Relaxed crystal structures

K2Cu2SnTe4 (Ibam), relaxed in r2SCAN+rVV10:
{"group": "Ibam", "cell": {"a": 5.651, "b": 13.111, "c": 15.018}, "sites": [["K", "8j", 0.2455, 0.1185, 0], ["Cu", "8g", 0, 0.2412, 0.25], ["Sn", "4b", 0.5, 0, 0.25], ["Te", "16k", 0.2471, 0.367, 0.1414]]}

Cs2Cu2SnTe4 (Ibam), relaxed in r2SCAN+rVV10:
{"group": "Ibam", "cell": {"a": 6.138, "b": 12.96, "c": 15.398}, "sites": [["Cs", "8j", 0.2369, 0.1182, 0], ["Cu", "8g", 0, 0.2371, 0.25], ["Sn", "4b", 0.5, 0, 0.25], ["Te", "16k", 0.2394, 0.3645, 0.1485]]}

K2Cu2ZrTe4 (Fmm2), relaxed in r2SCAN+rVV10:
{"group": "Fmm2", "cell": {"a": 11.698, "b": 12.502, "c": 7.114}, "sites": [["K", "8b", 0.25, 0.25, 0], ["Cu", "8d", 0.1121, 0, 0.1223], ["Zr", "4a", 0, 0, 0.4997], ["Te", "8c", 0, 0.1708, 0.2502], ["Te", "8d", 0.1757, 0, 0.7645]]}
